Relaxed crystal structures

H2SO4 (C2/c), relaxed in r2SCAN+D4:
{"group": "C2/c", "cell": {"a": 8.157, "b": 4.595, "c": 8.517, "beta": 111.66}, "sites": [["H", "8f", 0.1276, 0.1506, 0.1337], ["S", "4e", 0, 0.4325, 0.25], ["O", "8f", 0.0066, 0.2281, 0.1083], ["O", "8f", 0.1606, 0.4065, 0.8212]]}

AlO(OH) (Pmn21), relaxed in r2SCAN+D4:
{"group": "Pmn2_1", "cell": {"a": 2.826, "b": 4.212, "c": 4.7}, "sites": [["Al", "2a", 0, 0.2754, 0], ["O", "2a", 0, 0.4986, 0.3418], ["O", "2a", 0, 0.0001, 0.6459], ["H", "2a", 0, 0.1954, 0.5174]]}

MoO3·H2O (Ama2), relaxed in r2SCAN+D4:
{"group": "Ama2", "cell": {"a": 5.345, "b": 10.895, "c": 5.253}, "sites": [["Mo", "4b", 0.25, 0.2195, 0.035], ["O", "8c", -0.0039, 0.238, 0.2543], ["O", "4b", 0.25, 0.0646, -0.0154], ["O", "4b", 0.25, 0.4321, 0.0316], ["H", "4b", 0.25, 0.4851, 0.1811], ["H", "4b", 0.25, 0.4809, -0.1216]]}

MoO3·H2O (C2), relaxed in r2SCAN+D4:
{"group": "C2", "cell": {"a": 10.97, "b": 5.122, "c": 5.255, "beta": 90.56}, "sites": [["Mo", "4c", 0.2196, 0.035, 0.2406], ["O", "4c", 0.2392, 0.2057, -0.0591], ["O", "4c", 0.2436, 0.3067, 0.448], ["O", "4c", 0.0649, -0.0038, 0.2501], ["O", "4c", 0.4312, 0.0247, 0.2485], ["H", "4c", 0.4845, 0.1766, 0.2543], ["H", "4c", 0.4791, -0.1336, 0.2496]]}

MoO3·H2O (P21), relaxed in r2SCAN+D4:
{"group": "P2_1", "cell": {"a": 5.245, "b": 5.091, "c": 5.835, "beta": 114.32}, "sites": [["Mo", "2a", 0.2134, 0, 0.4303], ["O", "2a", 0.0752, 0.6823, 0.5598], ["O", "2a", 0.088, 0.8956, 0.1262], ["O", "2a", 0.3944, 0.073, 0.8686], ["O", "2a", 0.4347, 0.2699, 0.4351], ["H", "2a", 0.2608, 0.0122, 0.935], ["H", "2a", 0.4429, 0.4632, 0.0448]]}

AlO(OH) (R3m), relaxed in r2SCAN+D4:
{"group": "R3m", "cell": {"a": 2.847, "c": 13.312}, "sites": [["Al", "3a", 0, 0, 0], ["O", "3a", 0, 0, 0.399], ["O", "3a", 0, 0, 0.5883], ["H", "3a", 0, 0, 0.5108]]}

GaO(OH) (R3m), relaxed in r2SCAN+D4:
{"group": "R3m", "cell": {"a": 2.978, "c": 13.593}, "sites": [["Ga", "3a", 0, 0, 0], ["O", "3a", 0, 0, 0.3998], ["O", "3a", 0, 0, 0.5868], ["H", "3a", 0, 0, 0.5115]]}

RhO(OH) (R3m), relaxed in r2SCAN+D4:
{"group": "R3m", "cell": {"a": 3.112, "c": 13.15}, "sites": [["Rh", "3a", 0, 0, 0], ["O", "3a", 0, 0, 0.4062], ["O", "3a", 0, 0, 0.5919], ["H", "3a", 0, 0, 0.5107]]}
